Relaxed crystal structures

BaEr2O4 (Pnma), relaxed in HSE06:
{"group": "Pnma", "cell": {"a": 10.329, "b": 3.409, "c": 12.005}, "sites": [["Ba", "4c", 0.2465, 0.25, 0.1492], ["Er", "4c", 0.0726, 0.25, 0.389], ["Er", "4c", 0.0781, 0.25, 0.8916], ["O", "4c", 0.0704, 0.25, 0.5738], ["O", "4c", 0.2909, 0.25, 0.8433], ["O", "4c", 0.3856, 0.25, 0.5181], ["O", "4c", 0.4809, 0.25, 0.2829]]}

BaPbGeO4 (P212121), relaxed in HSE06:
{"group": "P2_12_12_1", "cell": {"a": 6.241, "b": 7.756, "c": 10.211}, "sites": [["Ba", "4a", 0.019, 0.2514, 0.2146], ["Pb", "4a", 0.072, 0.4557, 0.59], ["Ge", "4a", 0.0216, 0.9565, 0.5913], ["O", "4a", 0.0626, 0.5459, 0.0592], ["O", "4a", 0.0884, 0.7392, 0.5561], ["O", "4a", 0.1982, 0.4809, 0.8001], ["O", "4a", 0.2454, 0.0433, 0.6675]]}
